Relaxed surfaces of NaVO3 (C2/c)

Miller indices refer to the conventional cell with roughly a = 10.6 Å, b = 9.3 Å, c = 5.8 Å, beta = 109.5°. A slab's termination, or an adsorbate's site, needn't be the most stable one. Unless it was free, the lattice is the bulk crystal's, which may come from another functional.

A (110) slab (8 Na, 24 O and 8 V atoms), relaxed in r2SCAN+rVV10:
40
Lattice="5.8373 0 0 1.7289 6.7935 0 0 0 28.0357" pbc="T T F"
O 3.544 1.205 7.478
Na 4.402 5.918 7.806
O 3.469 3.842 8.045
V 3.605 2.317 8.655
O 2.482 6.713 8.752
O 5.122 2.187 9.635
Na 1.827 4.674 9.574
O 2.208 2.117 9.793
V 0.706 1.121 9.865
O 5.431 5.685 9.882
O 0.51 0.454 11.354
V 5.172 5.196 11.422
O 3.606 4.3 11.54
O 6.559 4.112 11.794
Na 4.363 1.789 12.001
O 5.158 6.497 12.431
V 2.26 4.075 12.725
Na 1.464 0.534 13.432
O 2.479 2.597 13.383
O 2.255 5.22 13.906
O 5.311 1.573 14.13
Na 6.102 6.26 14.604
O 5.087 4.197 14.653
V 5.307 2.719 15.311
O 2.408 0.297 15.605
Na 3.203 5.005 16.035
O 1.008 2.681 16.242
O 3.961 2.493 16.496
V 2.394 1.597 16.613
O 7.056 6.34 16.682
O 2.135 1.109 18.153
O 5.358 4.677 18.242
V 6.86 5.673 18.171
O 2.444 4.607 18.401
Na 5.739 2.12 18.462
O 5.084 0.08 19.284
V 3.961 4.477 19.381
O 4.098 2.951 19.991
Na 3.165 0.875 20.23
O 4.022 5.589 20.557

A (110) slab (8 Na, 24 O and 8 V atoms), relaxed in r2SCAN+rVV10:
40
Lattice="5.8373 0 0 1.7289 6.7935 0 0 0 29.8437" pbc="T T F"
O 3.502 5.296 7.416
V 3.373 4.77 8.908
O 1.854 3.771 9.097
O 4.748 3.645 9.278
Na 2.526 1.452 9.663
O 3.386 6.099 9.936
V 6.279 3.62 10.172
O 0.625 2.157 10.906
Na 5.611 0.066 11.046
O 6.309 4.834 11.3
O 3.602 1.078 11.674
Na 4.335 5.765 12.075
O 3.407 3.684 12.267
V 3.585 2.193 12.898
O 2.395 6.542 13.139
Na 1.403 4.434 13.429
O 5.089 2.122 13.887
O 2.172 2 13.99
O 5.334 5.781 14.143
V 0.662 1.039 14.164
O 0.503 0.514 15.701
V 5.175 5.257 15.68
O 3.665 4.295 15.854
O 6.586 4.174 15.957
Na 4.434 1.862 16.415
O 5.172 6.547 16.705
V 2.252 4.103 16.945
O 2.43 2.611 17.577
Na 1.503 0.531 17.769
O 2.235 5.217 18.17
O 5.365 1.461 18.544
Na 6.064 6.229 18.798
O 5.212 4.138 18.938
V 5.396 2.675 19.672
O 2.452 0.196 19.908
Na 3.311 4.844 20.181
O 1.089 2.65 20.566
O 3.983 2.525 20.747
V 2.464 1.526 20.936
O 2.335 1 22.428

A (010) slab (12 Na, 36 O and 12 V atoms), relaxed in r2SCAN+rVV10:
60
Lattice="5.8373 0 0 -2.3794 9.9534 0 0 0 28.7541" pbc="T T F"
O 5.451 1.31 7.544
O 0.925 8.643 7.544
Na 1.459 0 8.056
O -0.806 3.62 8.82
O 1.345 6.334 8.82
Na 3.188 4.977 8.922
V 5.093 1.985 8.972
V 1.284 7.968 8.972
O 3.484 1.376 9.593
O 2.892 8.577 9.593
O 0.619 1.443 10.049
O -0.079 8.511 10.049
Na 0.27 4.977 10.448
V 2.194 2.052 10.648
O 2.233 3.705 10.601
O 4.144 6.249 10.601
V -1.654 7.901 10.648
Na 4.378 0 11.738
O -0.682 3.575 12.037
O 1.221 6.379 12.037
O 2.484 1.51 12.163
O -1.945 8.444 12.163
Na 3.188 4.977 12.369
O 5.336 1.282 13.426
O 1.041 8.672 13.426
V -0.524 2.928 13.53
V 1.063 7.026 13.53
Na 1.459 0 13.593
O 0.982 3.541 14.3
O -0.442 6.412 14.3
O 3.9 3.541 14.455
O 2.476 6.412 14.455
Na 4.378 0 15.161
V 2.395 2.928 15.224
V 3.982 7.026 15.224
O 2.417 1.282 15.328
O -1.878 8.672 15.328
Na 0.27 4.977 16.385
O 5.403 1.51 16.592
O 0.974 8.444 16.592
O 2.237 3.575 16.717
O 4.139 6.379 16.717
Na 1.459 0 17.016
V 5.112 2.052 18.106
V 1.264 7.901 18.106
O -0.686 3.705 18.153
O 1.225 6.249 18.153
Na 3.188 4.977 18.306
O 3.537 1.443 18.705
O 2.839 8.511 18.705
O 0.565 1.376 19.161
O -0.026 8.577 19.161
V 2.174 1.985 19.782
Na 0.27 4.977 19.832
V -1.635 7.968 19.782
O 2.113 3.62 19.934
O 4.264 6.334 19.934
Na 4.378 0 20.698
O 2.532 1.31 21.21
O -1.993 8.643 21.21

A (20-1) slab (12 Na, 36 O and 12 V atoms), relaxed in r2SCAN+rVV10:
60
Lattice="7.9392 0 0 -2.5521 7.5178 0 0 0 27.5142" pbc="T T F"
O -1.354 6.296 6.367
O 3.413 3.968 7.455
V -1.533 6.262 7.946
Na 1.805 5.439 8.03
O 5.053 1.972 8.223
Na -0.554 2.33 8.548
V 4.527 3.495 8.535
O 5.976 4.583 8.544
O 5.151 7.474 8.526
O -0.071 6.587 8.68
O 0.985 3.766 9.59
O 2.93 6.361 9.814
Na 3.763 0.501 10.055
V 4.32 7.191 10.082
O 3.748 3.414 10.183
Na -0.633 5.176 10.522
V 2.071 3.198 10.716
O 6.439 1.281 10.754
O 1.818 1.591 10.892
O 5.325 6.343 11.082
O 0.611 6.518 11.906
O -1.238 3.71 12.092
V 6.348 2.132 12.337
O 1.941 4.034 12.304
Na 1.237 0.147 12.591
Na 4.582 4.745 12.617
O 4.675 2.113 12.985
V 1.545 5.661 12.958
O 2.966 6.434 13.188
O -0.507 1.496 13.396
O -2.045 6.022 14.118
O 2.421 1.084 14.326
O 0.712 5.404 14.529
V 3.842 1.857 14.556
Na 0.805 2.773 14.898
Na 4.15 7.371 14.923
O 3.446 3.484 15.21
V -0.961 5.385 15.177
O 6.625 3.808 15.422
O 4.776 1 15.608
O 0.063 1.175 16.433
O 3.569 5.927 16.622
V 3.316 4.319 16.798
O -1.052 6.237 16.76
Na 6.02 2.341 16.992
O 1.639 4.104 17.331
V 1.067 0.327 17.432
Na 1.624 7.016 17.46
O 2.457 1.157 17.7
O 4.402 3.752 17.924
O 5.458 0.93 18.834
O 0.236 0.044 18.988
O -0.589 2.935 18.97
V 0.86 4.023 18.979
Na 5.941 5.188 18.966
O 0.334 5.546 19.291
Na 3.582 2.079 19.484
V 6.92 1.255 19.569
O 1.974 3.549 20.06
O 6.741 1.222 21.148

A (31-1) slab (16 Na, 48 O and 16 V atoms), relaxed in r2SCAN+rVV10:
80
Lattice="7.9392 0 0 -2.3664 10.6776 0 0 0 30.5986" pbc="T T F"
O 2.788 4.439 7.59
V 3.028 5.144 8.994
O 4.344 6.402 8.962
O 5.941 2.901 9.402
Na -0.233 4.302 9.403
O 1.584 5.817 9.533
O 3.45 3.911 10.282
Na 0.221 7.489 10.332
V 5.178 6.865 10.449
O 5.881 8.521 10.413
O 0.063 0.652 10.545
V 4.894 2.866 10.635
O 6.484 5.877 10.628
O 4.32 1.353 10.905
Na 2.02 1.872 11.147
O 0.556 3.642 11.527
V -2.138 10.008 11.454
O 4.118 6.674 11.715
Na 2.181 5.278 11.774
O 5.729 3.35 12.2
O -0.538 10.271 12.252
O 0.953 7.103 12.463
O 4.567 9.919 12.561
Na 2.881 8.388 12.69
V -0.538 3.546 12.767
Na 5.623 1.016 13.346
O -1.43 7.571 13.636
O 3.072 1.783 13.654
O -0.191 2.222 13.661
V 2.621 0.037 13.786
O 2.796 4.563 13.767
O -0.484 5.023 13.811
Na 4.885 5.77 13.775
V -0.027 6.749 13.76
O 1.65 9.867 13.922
V 3.117 3.251 14.687
O 3.569 7.511 14.701
Na 5.275 9.14 14.769
O -0.737 10.423 15.066
O 4.786 3.533 15.294
O 0.787 7.144 15.304
O 6.31 0.254 15.532
Na 0.297 1.537 15.83
O 2.004 3.166 15.898
V 2.456 7.426 15.911
O 3.923 0.81 16.677
V 5.6 3.928 16.839
Na 0.688 4.908 16.824
O 6.057 5.655 16.788
O 2.777 6.114 16.832
V 2.952 10.641 16.813
O 5.763 8.456 16.937
O 2.501 8.895 16.945
O 7.002 3.107 16.963
Na -0.05 9.662 17.253
V 6.111 7.132 17.832
Na 2.692 2.29 17.908
O 1.006 0.759 18.038
O 4.62 3.575 18.135
O 6.111 0.407 18.347
O -0.156 7.328 18.399
Na 3.392 5.399 18.824
O 1.455 4.004 18.884
V 7.711 0.67 19.144
O 5.017 7.035 19.072
Na 3.552 8.806 19.452
O 1.253 9.325 19.694
O -0.911 4.801 19.97
V 0.678 7.811 19.963
V 0.395 3.813 20.15
O 5.51 10.026 20.054
O -0.309 2.157 20.185
Na 5.352 3.188 20.266
O 2.123 6.767 20.317
O 3.989 4.861 21.065
Na 5.806 6.376 21.196
O -0.368 7.777 21.196
O 1.229 4.275 21.636
V 2.545 5.534 21.604
O 2.785 6.239 23.009
